Relaxed surfaces of TaMo5Te8H (P-1)

Miller indices refer to the conventional cell with roughly a = 7.2 Å, b = 7.2 Å, c = 14.5 Å, alpha = 92.4°, beta = 92.4°, gamma = 92.4°. A slab's termination, or an adsorbate's site, needn't be the most stable one. Unless it was free, the lattice is the bulk crystal's, which may come from another functional.

A (001) slab (2 H, 10 Mo, 2 Ta and 16 Te atoms), relaxed in r2SCAN:
30
Lattice="7.222 0 0 -0.355 7.1995 0 0 0 27.601" pbc="T T F"
Te 5.185 2.788 7.436
Te 1.452 1.489 8.139
Ta 2.84 3.803 8.341
Te 4.067 6.294 8.524
Te 0.547 5.129 9.306
Mo 3.835 1.625 9.651
Mo 5.213 4.012 9.944
H 3.349 3.442 10.214
Mo 1.543 2.786 10.593
Mo 2.911 5.24 10.857
Te 6.163 1.691 11.075
Te 2.538 0.598 11.93
Mo 3.886 2.986 12.064
Te 5.188 5.406 12.303
Te 1.485 4.136 12.967
Te 4.988 2.295 14.634
Te 1.284 1.025 15.298
Mo 2.586 3.445 15.537
Te 3.934 5.833 15.671
Te 0.31 4.74 16.526
Mo 3.561 1.191 16.744
Mo 4.929 3.645 17.008
H 3.124 2.989 17.387
Mo 1.26 2.419 17.657
Mo 2.637 4.807 17.95
Te 5.925 1.302 18.295
Te 2.405 0.137 19.077
Ta 3.632 2.628 19.26
Te 5.02 4.942 19.462
Te 1.287 3.643 20.165

A (001) slab (2 H, 10 Mo, 2 Ta and 16 Te atoms), relaxed in r2SCAN:
30
Lattice="7.222 0 0 -0.355 7.1995 0 0 0 27.6502" pbc="T T F"
Te 4.903 2.313 7.437
Te 1.294 1.087 8.078
Te 3.946 5.806 8.444
Mo 2.629 3.413 8.452
Te 0.355 4.697 9.227
Mo 3.559 1.16 9.592
Mo 4.977 3.617 9.853
H 3.179 2.97 10.289
Mo 1.298 2.365 10.508
Mo 2.651 4.798 10.774
Te 5.942 1.277 11.014
Te 2.414 0.124 11.905
Ta 3.668 2.611 12.216
Te 5.046 5 12.212
Te 1.214 3.697 12.935
Te 4.863 1.965 14.716
Te 1.031 0.663 15.438
Ta 2.409 3.051 15.434
Te 3.663 5.538 15.745
Te 0.135 4.385 16.636
Mo 3.426 0.865 16.876
Mo 4.779 3.297 17.143
H 2.898 2.693 17.361
Mo 1.1 2.046 17.797
Mo 2.518 4.503 18.058
Te 5.722 0.965 18.423
Mo 3.448 2.249 19.198
Te 1.776 7.056 19.206
Te 4.783 4.576 19.572
Te 1.175 3.349 20.213

A (100) slab (4 H, 20 Mo, 4 Ta and 32 Te atoms), relaxed in r2SCAN:
60
Lattice="7.2083 0 0 -0.7481 14.422 0 0 0 27.6574" pbc="T T F"
Te 4.644 9.917 7.427
Te 5.102 2.798 7.503
Te 1.434 1.589 8.101
Te 1.028 8.679 8.162
Mo 2.369 11.008 8.399
Te 3.676 13.452 8.393
Mo 2.79 3.918 8.465
Te 4.128 6.299 8.491
Te 0.534 5.205 9.257
Te 0.092 12.371 9.273
Ta 3.737 1.506 9.64
Mo 3.364 8.865 9.646
Mo 4.739 11.207 9.837
Mo 5.151 4.108 9.941
H 3.346 3.41 10.232
H 2.891 10.711 10.259
Mo 1.071 10.015 10.527
Mo 1.474 2.891 10.577
Mo 2.843 5.276 10.799
Ta 2.474 12.613 10.783
Te 6.118 1.759 11.091
Te 5.68 8.925 11.139
Te 2.104 7.831 11.93
Te 2.521 0.68 12.003
Mo 3.835 3.14 12.118
Mo 3.436 10.224 12.066
Te 5.181 5.519 12.248
Te 4.798 12.615 12.249
Te 1.41 4.239 12.941
Te 1.008 11.399 12.906
Te 4.339 9.75 14.716
Te 4.741 2.59 14.752
Te 0.951 1.374 15.409
Te 0.568 8.47 15.409
Mo 1.914 10.85 15.54
Mo 2.313 3.766 15.592
Te 3.645 6.159 15.728
Te 3.228 13.31 15.654
Te 0.069 5.064 16.518
Te -0.369 12.231 16.566
Ta 3.275 1.376 16.874
Mo 2.906 8.713 16.859
Mo 4.678 3.974 17.131
Mo 4.274 11.099 17.081
H 2.858 3.279 17.399
H 2.403 10.58 17.426
Mo 0.598 9.881 17.716
Mo 1.009 2.783 17.82
Mo 2.385 5.124 18.011
Ta 2.012 12.483 18.017
Te 5.657 1.618 18.384
Te 5.215 8.785 18.401
Te 1.621 7.691 19.167
Mo 2.958 10.072 19.192
Te 2.073 0.538 19.265
Mo 3.38 2.981 19.258
Te 4.721 5.31 19.495
Te 4.315 12.4 19.557
Te 1.105 4.073 20.23
Te 0.647 11.191 20.155

A (010) slab (4 H, 20 Mo, 4 Ta and 32 Te atoms), relaxed in r2SCAN:
60
Lattice="7.222 0 0 0.395 14.436 0 0 0 27.6091" pbc="T T F"
Te 2.848 2.004 7.389
Te 2.926 9.132 7.49
Te 1.746 5.729 8.032
Te 1.851 12.821 8.069
Mo 3.964 4.281 8.399
Mo 4.153 11.37 8.448
Te 6.334 2.85 8.474
Te 6.496 9.996 8.527
Te 5.35 6.491 9.236
Te 5.566 13.621 9.269
Mo 1.687 3.436 9.561
Mo 1.879 10.493 9.619
Ta 4.006 1.74 9.897
Mo 4.223 9.095 9.92
H 3.535 3.69 10.194
H 3.651 10.982 10.281
Mo 2.982 5.602 10.495
Ta 3.14 12.93 10.51
Mo 5.33 4.184 10.773
Mo 5.527 11.276 10.833
Te 1.6 1.069 11.058
Te 1.861 8.202 11.135
Te 0.712 4.683 11.848
Te 0.872 11.829 11.878
Mo 3.059 3.309 12.049
Mo 3.262 10.412 12.108
Te 5.423 1.855 12.262
Te 5.543 8.974 12.329
Te 4.357 5.654 12.873
Te 4.415 12.829 12.953
Te 2.493 2.373 14.656
Te 2.551 9.549 14.736
Te 1.364 6.229 15.281
Te 1.484 13.348 15.347
Mo 3.645 4.791 15.501
Mo 3.848 11.893 15.56
Te 6.035 3.373 15.731
Te 6.195 10.52 15.761
Te 5.046 7.001 16.474
Te 5.307 14.134 16.551
Mo 1.38 3.926 16.776
Mo 1.577 11.018 16.836
Ta 3.767 2.273 17.1
Mo 3.926 9.6 17.114
H 3.256 4.22 17.329
H 3.372 11.513 17.415
Mo 2.685 6.108 17.689
Ta 2.901 13.462 17.712
Mo 5.028 4.71 17.99
Mo 5.22 11.766 18.048
Te 1.341 1.582 18.34
Te 1.557 8.711 18.373
Te 0.411 5.207 19.082
Te 0.573 12.353 19.135
Mo 2.754 3.833 19.162
Mo 2.943 10.922 19.21
Te 5.056 2.381 19.54
Te 5.161 9.474 19.577
Te 3.981 6.071 20.119
Te 4.06 13.198 20.22

A (101) slab (4 H, 20 Mo, 4 Ta and 32 Te atoms), relaxed in r2SCAN:
60
Lattice="7.2083 0 0 -0.3924 16.3176 0 0 0 30.1215" pbc="T T F"
Te 4.631 8.49 7.426
Te 1.082 7.098 7.548
Mo 2.363 9.119 8.807
Mo 3.352 6.689 9.013
Te 3.669 11.308 9.86
Mo 4.729 8.672 10.189
Te 0.077 9.951 10.189
Te 5.674 6.008 10.277
Mo 1.054 7.297 10.279
H 2.878 8.051 10.361
Te 2.148 4.731 10.46
Te 0.636 13.717 10.742
Te 4.286 15.087 10.743
Ta 2.467 9.542 11.66
Mo 3.419 6.787 11.756
Ta 2.941 12.966 12.08
Mo 1.976 15.649 12.103
Te 1.015 7.456 13.015
Te 4.792 8.846 12.97
Te 3.69 1.459 13.175
Te 0.114 0.136 13.392
Te 5.321 12.567 13.489
Mo 0.675 13.794 13.54
H 2.545 14.412 13.46
Mo 4.345 15.173 13.512
Te 1.729 11.185 13.835
Te 0.632 3.71 13.912
Te 4.385 5.146 13.858
Mo 2.033 15.835 14.8
Mo 3.038 13.332 15.034
Mo 1.962 5.784 15.087
Mo 2.968 3.281 15.321
Te 4.369 15.406 16.21
Te 3.272 7.931 16.287
Te 0.616 13.97 16.263
Mo 0.655 3.943 16.61
Mo 4.326 5.322 16.582
Te 6.888 6.549 16.632
Te 5.279 2.663 16.73
H 2.456 4.704 16.662
Te 1.704 1.339 16.947
Te 3.986 11.66 17.107
Te 0.208 10.27 17.152
Mo 3.025 3.467 18.019
Ta 2.06 6.15 18.041
Mo 1.582 12.329 18.365
Ta 2.534 9.574 18.462
Te 0.715 4.029 19.379
Te 4.365 5.399 19.379
Te 2.853 14.385 19.662
H 2.122 11.065 19.76
Mo 3.947 11.819 19.843
Te 6.535 13.108 19.844
Te 4.924 9.165 19.932
Mo 0.272 10.444 19.933
Te 1.331 7.808 20.262
Mo 1.649 12.427 21.108
Mo 2.638 9.997 21.314
Te 3.919 12.018 22.574
Te 0.37 10.626 22.696

A (001) slab (2 H, 10 Mo, 2 Ta and 16 Te atoms), relaxed in RPBE:
30
Lattice="7.3382 0 0 -0.3441 7.3138 0 0 0 27.7638" pbc="T T F"
Te 5.29 2.83 7.438
Te 1.54 1.521 8.158
Ta 2.933 3.863 8.363
Te 4.163 6.38 8.552
Te 0.604 5.174 9.336
Mo 3.94 1.651 9.678
Mo 5.328 4.072 9.969
H 3.45 3.485 10.255
Mo 1.62 2.825 10.635
Mo 2.994 5.303 10.897
Te 6.297 1.739 11.102
Te 2.634 0.611 11.963
Mo 3.994 3.026 12.117
Te 5.291 5.466 12.345
Te 1.584 4.182 13.036
Te 5.115 2.339 14.727
Te 1.408 1.055 15.419
Mo 2.705 3.495 15.647
Te 4.065 5.91 15.801
Te 0.402 4.781 16.661
Mo 3.705 1.218 16.867
Mo 5.079 3.696 17.129
H 3.249 3.036 17.509
Mo 1.371 2.449 17.795
Mo 2.759 4.87 18.086
Te 6.095 1.346 18.428
Te 2.536 0.141 19.212
Ta 3.766 2.658 19.401
Te 5.159 5 19.606
Te 1.409 3.691 20.326

A (001) slab with C added as an adsorbate (1 C, 2 H, 10 Mo, 2 Ta and 16 Te atoms), relaxed in RPBE with the first 15 atoms held:
31
Lattice="-0.3441 7.3138 0 -7.3382 0 0 0 0 27.7638" pbc="T T F"
Te -2.048 2.83 6.188
Te -5.798 1.521 6.908
Ta -4.405 3.863 7.113
Te -3.175 6.38 7.302
Te -6.734 5.174 8.086
Mo -3.398 1.651 8.428
Mo -2.01 4.072 8.719
H -3.888 3.485 9.005
Mo -5.718 2.825 9.385
Mo -4.344 5.303 9.647
Te -1.041 1.739 9.852
Te -4.704 0.611 10.713
Mo -3.345 3.026 10.867
Te -2.047 5.466 11.095
Te -5.754 4.182 11.786
Te -2.376 2.479 13.564
Te -6.143 1.311 14.349
Mo -4.761 3.665 14.477
Te -3.317 6.054 14.463
Te -7.047 4.924 15.402
Mo -3.761 1.393 15.748
Mo -2.368 3.852 15.966
H -4.174 3.182 16.274
Mo -6.126 2.537 16.806
Mo -4.627 5.102 16.821
Te -1.415 1.44 17.282
Te -4.95 0.246 18.042
C -5.475 4.099 18.187
Ta -3.676 2.741 18.271
Te -2.25 5.113 18.454
Te -6.171 3.076 19.809

A (001) slab with C added as an adsorbate (1 C, 2 H, 10 Mo, 2 Ta and 16 Te atoms), relaxed in RPBE with the first 15 atoms held:
31
Lattice="-0.3441 7.3138 0 -7.3382 0 0 0 0 27.7638" pbc="T T F"
Te -2.048 2.83 6.188
Te -5.798 1.521 6.908
Ta -4.405 3.863 7.113
Te -3.175 6.38 7.302
Te -6.734 5.174 8.086
Mo -3.398 1.651 8.428
Mo -2.01 4.072 8.719
H -3.888 3.485 9.005
Mo -5.718 2.825 9.385
Mo -4.344 5.303 9.647
Te -1.041 1.739 9.852
Te -4.704 0.611 10.713
Mo -3.345 3.026 10.867
Te -2.047 5.466 11.095
Te -5.754 4.182 11.786
Te -2.34 2.37 13.526
Te -6.056 1.141 14.197
Mo -4.745 3.54 14.457
Te -3.393 5.952 14.644
Te -7.043 4.825 15.38
Mo -3.745 1.271 15.652
Mo -2.363 3.722 15.929
H -4.204 3.093 16.284
Mo -6.064 2.459 16.594
Mo -4.747 5.004 16.921
Te -1.33 1.309 17.16
Te -5.141 0.198 18.013
Ta -3.612 2.519 18.139
Te -2.172 5.131 18.377
C -4.166 4.377 18.747
Te -6.181 3.698 19.168

A (001) slab with O added as an adsorbate (2 H, 10 Mo, 1 O, 2 Ta and 16 Te atoms), relaxed in RPBE with the first 15 atoms held:
31
Lattice="-0.3441 7.3138 0 -7.3382 0 0 0 0 27.7638" pbc="T T F"
Te -2.048 2.83 6.188
Te -5.798 1.521 6.908
Ta -4.405 3.863 7.113
Te -3.175 6.38 7.302
Te -6.734 5.174 8.086
Mo -3.398 1.651 8.428
Mo -2.01 4.072 8.719
H -3.888 3.485 9.005
Mo -5.718 2.825 9.385
Mo -4.344 5.303 9.647
Te -1.041 1.739 9.852
Te -4.704 0.611 10.713
Mo -3.345 3.026 10.867
Te -2.047 5.466 11.095
Te -5.754 4.182 11.786
Te -2.258 2.344 13.455
Te -5.95 1.057 14.173
Mo -4.663 3.477 14.415
Te -3.297 5.875 14.592
Te -6.932 4.717 15.445
Mo -3.636 1.218 15.635
Mo -2.293 3.636 15.911
H -4.09 2.991 16.266
Mo -5.892 2.368 16.617
Mo -4.561 4.76 16.9
Te -1.242 1.289 17.109
Te -4.844 0.105 17.945
Te -2.199 4.866 18.39
Ta -3.257 2.328 18.884
Te -5.775 3.575 19.122
O -2.725 1.925 20.486
